Relaxed structures: WSTe on BiTeI

In the stack, the two sheets are strained by up to about 3% to share a cell.

The stack (Bi4I4S7Te11W7), relaxed in r2SCAN+rVV10:
33
Lattice="8.7875 0 0 -4.3937 7.6102 0 0 0 24.9919" pbc="T T F"
Te 2.195 1.269 7.015
Te 6.591 1.266 7.015
Te 0 5.074 7.014
Te 4.395 5.075 7.015
Bi 0 0 8.701
Bi -2.196 3.808 8.705
Bi 2.194 3.804 8.705
Bi 0.003 7.609 8.706
I 0.005 2.544 10.773
I 4.395 2.537 10.785
I -2.196 6.333 10.78
I 2.19 6.343 10.782
Te 5.332 0.894 14.603
Te -0.32 1.978 14.621
Te 2.817 3.071 14.606
Te 5.96 4.156 14.603
Te 0.308 5.242 14.601
Te 3.455 6.331 14.61
Te -2.201 7.423 14.613
W 0.311 0.169 16.524
W 3.45 1.259 16.516
W 6.583 2.345 16.518
W 0.938 3.433 16.519
W 4.077 4.518 16.515
W -1.572 5.606 16.514
W 1.565 6.692 16.513
S 5.33 0.893 18.002
S -0.319 1.983 18.006
S 2.822 3.07 18.003
S 5.959 4.157 18.002
S 0.31 5.244 18.002
S 3.447 6.328 18.003
S -2.197 7.418 18.004
